Relaxed structures: P-4m2 CdZnTe2(001) [zincblende (100)] on P4/nmm NdOCl(001)

4 cells of CdZnTe2(001) on 5 of NdOCl(001), with [010] along [120]; the film is strained by +1.7% and +1.7% in the plane and −2.2% along its normal. The learned potential PET-MAD placed the film on the substrate, for up to three pairs of terminations. DFT then relaxed up to 6 Å on each side of the interface, with the rest of the substrate held and the rest of the film rigid, and the same atoms of each slab alone.

The interface (16 Cd, 30 Cl, 30 Nd, 30 O, 32 Te and 16 Zn atoms), relaxed in r2SCAN+rVV10:
154
Lattice="4.0312 8.0624 0 -8.0624 4.0312 0 0 0 57.6" pbc="T T F"
Cl -6.047 4.033 6.588
Cl -2.016 4.033 6.588
Cl 2.015 4.033 6.588
Cl -2.016 8.064 6.588
Cl 2.015 8.064 6.588
Nd -4.029 2.016 8.025
Nd 0.002 2.016 8.025
Nd -4.029 6.047 8.025
Nd 0.002 6.047 8.025
Nd -4.029 10.078 8.025
O -2.011 2.016 9.269
O -8.057 4.032 9.271
O -4.026 4.032 9.271
O 0.005 4.032 9.271
O -6.042 6.048 9.269
O -2.011 6.048 9.269
O 2.02 6.048 9.269
O -4.026 8.064 9.271
O 0.005 8.064 9.271
O -2.011 10.079 9.269
Nd -6.044 4.033 10.508
Nd -2.013 4.033 10.508
Nd -6.044 8.064 10.508
Nd -2.013 8.064 10.508
Nd 2.018 8.064 10.508
Cl -4.031 2.016 11.9
Cl 0 2.016 11.9
Cl -4.031 6.047 11.9
Cl 0 6.047 11.9
Cl -4.031 10.078 11.9
Cl -6.047 4.031 13.633
Cl -2.016 4.031 13.633
Cl 2.016 4.031 13.633
Cl -2.016 8.062 13.633
Cl 2.016 8.062 13.633
Nd -4.031 2.016 14.963
Nd 0 2.016 14.963
Nd -4.031 6.047 14.963
Nd 0 6.047 14.963
Nd -4.031 10.078 14.963
O 0 0 16.149
O -2.016 2.016 16.149
O -4.031 4.031 16.149
O 0 4.031 16.149
O -6.047 6.047 16.149
O -2.016 6.047 16.149
O 2.016 6.047 16.149
O -4.031 8.062 16.149
O 0 8.062 16.149
O -2.016 10.078 16.149
Nd -6.047 4.031 17.335
Nd -2.016 4.031 17.335
Nd 2.016 4.031 17.335
Nd -2.016 8.062 17.335
Nd 2.016 8.062 17.335
Cl -4.031 2.016 18.665
Cl 0 2.016 18.665
Cl -4.031 6.047 18.665
Cl 0 6.047 18.665
Cl -4.031 10.078 18.665
Cl -6.047 4.031 20.398
Cl -2.016 4.031 20.398
Cl 2.016 4.031 20.398
Cl -2.016 8.062 20.398
Cl 2.016 8.062 20.398
Nd 0.002 2.009 21.736
Nd 0.007 6.039 21.73
Nd -4.032 10.072 21.744
Nd -0.013 10.08 21.731
Nd -4.033 6.054 21.752
O -2.026 2.015 22.899
O -8.061 4.03 22.93
O -4.038 4.033 22.919
O 0.004 4.026 22.905
O -6.047 6.048 22.942
O -2.01 6.043 22.918
O 2.027 6.041 22.933
O -0.003 8.053 22.901
O -2.029 10.075 22.926
O -4.032 8.066 22.964
Nd -6.04 4.03 24.119
Nd -2.014 4.024 24.099
Nd 1.994 4.027 24.126
Nd -1.997 8.049 24.112
Nd 2.004 8.075 24.092
Cl -0.075 10.013 25.439
Cl -0.091 2.083 25.483
Cl 0.068 5.999 25.469
Cl -3.975 5.998 25.552
Cl -3.986 10.187 25.585
Zn -4.085 10.552 28.367
Te -6.955 4.666 28.694
Te -2.981 2.605 28.794
Zn -2.016 4.866 28.792
Te -1.003 7.105 28.829
Te -5.334 8.441 28.758
Cd -0.903 1.631 30.473
Cd -5.041 3.61 30.498
Cd 0.932 5.775 30.499
Cd -3.194 7.753 30.531
Te -0.031 3.705 32.186
Te -4.088 5.67 32.197
Te 2.003 7.744 32.191
Te -2.078 9.721 32.213
Zn -2.055 4.697 33.629
Zn -6.086 6.713 33.629
Zn -0.04 8.728 33.629
Zn -4.071 10.744 33.629
Te -3.063 2.682 35.059
Te -7.094 4.697 35.059
Te -1.048 6.713 35.059
Te -5.079 8.728 35.059
Cd -1.048 1.674 36.749
Cd -5.079 3.689 36.749
Cd 0.968 5.705 36.749
Cd -3.063 7.721 36.749
Te -0.04 3.689 38.439
Te -4.071 5.705 38.439
Te 1.976 7.721 38.439
Te -2.055 9.736 38.439
Zn -2.055 4.697 39.87
Zn -6.086 6.713 39.87
Zn -0.04 8.728 39.87
Zn -4.071 10.744 39.87
Te -3.063 2.682 41.301
Te -7.094 4.697 41.301
Te -1.048 6.713 41.301
Te -5.079 8.728 41.301
Cd -1.048 1.674 42.991
Cd -5.079 3.689 42.991
Cd 0.968 5.705 42.991
Cd -3.063 7.721 42.991
Te -0.04 3.689 44.68
Te -4.071 5.705 44.68
Te 1.976 7.721 44.68
Te -2.055 9.736 44.68
Zn -2.055 4.697 46.111
Zn -6.086 6.713 46.111
Zn -0.04 8.728 46.111
Zn -4.071 10.744 46.111
Te -3.065 2.676 47.529
Te -7.092 4.705 47.53
Te -1.045 6.72 47.53
Te -5.08 8.723 47.529
Cd -1.045 1.677 49.237
Cd -5.073 3.697 49.233
Cd 0.974 5.713 49.233
Cd -3.06 7.724 49.237
Te -0.22 3.787 50.979
Te -3.899 5.624 50.985
Zn -6.093 6.717 50.976
Te 2.148 7.639 50.985
Zn -0.046 8.732 50.976
Te -2.236 9.834 50.979

The strained slab of P-4m2 CdZnTe2(001) [zincblende (100)] alone (16 Cd, 32 Te and 16 Zn atoms), relaxed in r2SCAN+rVV10:
64
Lattice="4.0312 8.0624 0 -8.0624 4.0312 0 0 0 35.84" pbc="T T F"
Te -3.159 2.508 6.802
Zn -2.063 4.701 6.816
Te -7.014 4.877 6.806
Te -0.968 6.892 6.806
Te -5.174 8.555 6.802
Zn -4.079 10.748 6.815
Cd -1.06 1.666 8.552
Cd -5.09 3.681 8.55
Cd 0.956 5.696 8.55
Cd -3.075 7.714 8.552
Te -0.06 3.687 10.258
Te -4.081 5.697 10.257
Te 1.965 7.712 10.257
Te -2.075 9.734 10.258
Zn -2.07 4.692 11.681
Zn -6.101 6.708 11.681
Zn -0.055 8.723 11.681
Zn -4.086 10.739 11.681
Te -3.078 2.676 13.112
Te -7.109 4.692 13.112
Te -1.062 6.708 13.112
Te -5.093 8.723 13.112
Cd -1.062 1.669 14.802
Cd -5.093 3.684 14.802
Cd 0.953 5.7 14.802
Cd -3.078 7.715 14.802
Te -0.055 3.684 16.492
Te -4.086 5.7 16.492
Te 1.961 7.715 16.492
Te -2.07 9.731 16.492
Zn -2.07 4.692 17.923
Zn -6.101 6.708 17.923
Zn -0.055 8.723 17.923
Zn -4.086 10.739 17.923
Te -3.078 2.676 19.354
Te -7.109 4.692 19.354
Te -1.062 6.708 19.354
Te -5.093 8.723 19.354
Cd -1.062 1.669 21.044
Cd -5.093 3.684 21.044
Cd 0.953 5.7 21.044
Cd -3.078 7.715 21.044
Te -0.055 3.684 22.733
Te -4.086 5.7 22.733
Te 1.961 7.715 22.733
Te -2.07 9.731 22.733
Zn -2.07 4.692 24.164
Zn -6.101 6.708 24.164
Zn -0.055 8.723 24.164
Zn -4.086 10.739 24.164
Te -3.079 2.671 25.582
Te -7.107 4.7 25.583
Te -1.06 6.715 25.583
Te -5.095 8.718 25.582
Cd -1.06 1.672 27.29
Cd -5.088 3.692 27.286
Cd 0.959 5.708 27.286
Cd -3.075 7.719 27.29
Te -0.235 3.782 29.032
Te -3.914 5.619 29.038
Zn -6.108 6.712 29.029
Te 2.133 7.634 29.038
Zn -0.061 8.727 29.029
Te -2.25 9.829 29.032
